Relaxed structures: F-43m AlP(110) on Fm-3m BaTe(100)

6 cells of AlP(110) on 5 of BaTe(100), with [1-10] along [01-3]; the film is strained by +1.6% and −4.2% in the plane and +0.3% along its normal. The learned potential PET-MAD placed the film on the substrate, for up to three pairs of terminations. DFT then relaxed up to 6 Å on each side of the interface, with the rest of the substrate held and the rest of the film rigid, and the same atoms of each slab alone.

The strained slab of F-43m AlP(110) alone (60 Al and 60 P atoms), relaxed in r2SCAN+rVV10:
120
Lattice="4.9642 9.9285 0 -9.9285 4.9642 0 0 0 32" pbc="T T F"
P 0.411 2.131 7.087
P -4.553 4.614 7.087
P 2.066 5.441 7.087
P -2.899 7.923 7.087
P 3.721 8.75 7.087
P -1.244 11.232 7.087
Al -4.333 2.435 7.727
Al -9.297 4.917 7.727
Al -2.678 5.745 7.727
Al -7.643 8.227 7.727
Al -1.024 9.054 7.727
Al -5.988 11.536 7.727
Al -0.65 2.661 9.126
Al -5.614 5.143 9.126
Al 1.005 5.971 9.126
Al -3.96 8.453 9.126
Al 2.659 9.28 9.126
Al -2.305 11.762 9.126
P -2.757 1.646 9.237
P -7.721 4.128 9.238
P -1.102 4.955 9.237
P -6.066 7.437 9.237
P 0.553 8.265 9.237
P -4.412 10.747 9.237
P 0.522 2.074 11.133
P -4.442 4.556 11.133
P 2.177 5.383 11.133
P -2.787 7.865 11.133
P 3.832 8.693 11.133
P -1.132 11.175 11.133
Al -3.983 2.258 11.178
Al -8.947 4.74 11.178
Al -2.328 5.567 11.178
Al -7.292 8.05 11.178
Al -0.673 8.877 11.178
Al -5.638 11.359 11.178
P -2.763 1.647 13.096
Al -0.663 2.664 13.096
P -7.727 4.129 13.096
P -1.108 4.957 13.096
Al -5.627 5.146 13.096
Al 0.992 5.974 13.096
P -6.072 7.439 13.096
P 0.547 8.266 13.096
Al -3.972 8.456 13.096
Al 2.647 9.283 13.096
P -4.418 10.748 13.096
Al -2.317 11.765 13.096
P 0.547 2.061 15.033
Al -3.972 2.251 15.033
P -4.418 4.543 15.033
Al -8.936 4.733 15.033
P 2.201 5.37 15.033
Al -2.317 5.56 15.033
P -2.763 7.852 15.033
Al -7.282 8.042 15.033
P 3.856 8.68 15.033
Al -0.663 8.87 15.033
P -1.108 11.162 15.033
Al -5.627 11.352 15.033
P -2.763 1.647 16.97
Al -0.663 2.664 16.97
P -7.727 4.129 16.97
P -1.108 4.957 16.97
Al -5.627 5.146 16.97
Al 0.992 5.974 16.97
P -6.072 7.439 16.97
P 0.547 8.266 16.97
Al -3.972 8.456 16.97
Al 2.647 9.283 16.97
P -4.418 10.748 16.97
Al -2.317 11.765 16.97
P 0.547 2.061 18.907
Al -3.972 2.251 18.907
P -4.418 4.543 18.907
Al -8.936 4.733 18.907
P 2.201 5.37 18.907
Al -2.317 5.56 18.907
P -2.763 7.852 18.907
Al -7.282 8.042 18.907
P 3.856 8.68 18.907
Al -0.663 8.87 18.907
P -1.108 11.162 18.907
Al -5.627 11.352 18.907
Al -0.675 2.675 20.817
Al -5.639 5.157 20.817
Al 0.98 5.984 20.817
Al -3.984 8.466 20.817
Al 2.635 9.294 20.817
Al -2.329 11.776 20.817
P -2.784 1.661 20.862
P -7.748 4.143 20.862
P -1.129 4.971 20.862
P -6.093 7.453 20.862
P 0.526 8.28 20.862
P -4.439 10.762 20.862
P 0.548 2.064 22.755
P -4.416 4.546 22.755
P 2.203 5.374 22.755
P -2.761 7.856 22.755
P 3.858 8.683 22.755
P -1.107 11.165 22.755
Al -3.966 2.253 22.861
Al -8.931 4.735 22.861
Al -2.312 5.562 22.861
Al -7.276 8.045 22.861
Al -0.657 8.872 22.861
Al -5.621 11.354 22.861
Al -1.035 2.858 24.253
Al -6 5.34 24.253
Al 0.619 6.168 24.253
Al -4.345 8.65 24.253
Al 2.274 9.477 24.253
Al -2.69 11.96 24.253
P -2.9 1.721 24.898
P -7.864 4.203 24.898
P -1.245 5.031 24.898
P -6.209 7.513 24.898
P 0.41 8.34 24.898
P -4.554 10.822 24.898
